Relaxed surfaces of Hf3N2 (R-3m)

Miller indices refer to the conventional cell with roughly a = 3.2 Å, c = 23.3 Å. A slab's termination, or an adsorbate's site, needn't be the most stable one. Unless it was free, the lattice is the bulk crystal's, which may come from another functional.

A (0001) slab with Hf beyond the crystal's formula (Hf7N4), relaxed in r2SCAN:
11
Lattice="3.2091 0 0 -1.6045 2.7792 0 0 0 30.5451" pbc="T T F"
Hf 0 0 7.558
N 1.605 0.926 8.804
Hf 0 1.853 10.098
Hf 0 0 12.665
N 1.605 0.926 13.989
Hf 0 1.853 15.273
N 0 0 16.556
Hf 1.605 0.926 17.88
Hf 0 1.853 20.447
N 0 0 21.742
Hf 1.605 0.926 22.987

A (0001) slab with HfN2 beyond the crystal's formula (Hf10N8), relaxed in r2SCAN:
18
Lattice="3.2091 0 0 0 5.5583 0 0 0 28.0357" pbc="T T F"
Hf 0 5.331 7.724
N 1.605 0.808 8.82
N 0 3.783 8.952
Hf 0 1.863 10.026
Hf 1.605 4.598 10.254
N 0 0.026 11.423
N 1.605 2.747 11.394
Hf 1.605 0.947 12.75
Hf 0 3.7 12.748
Hf 0 1.832 15.286
Hf 1.605 4.637 15.288
N 0 0.032 16.642
N 1.605 2.753 16.612
Hf 0 3.74 17.781
Hf 1.605 0.916 18.01
N 1.605 4.554 19.084
N 0 1.971 19.216
Hf 1.605 3.006 20.311
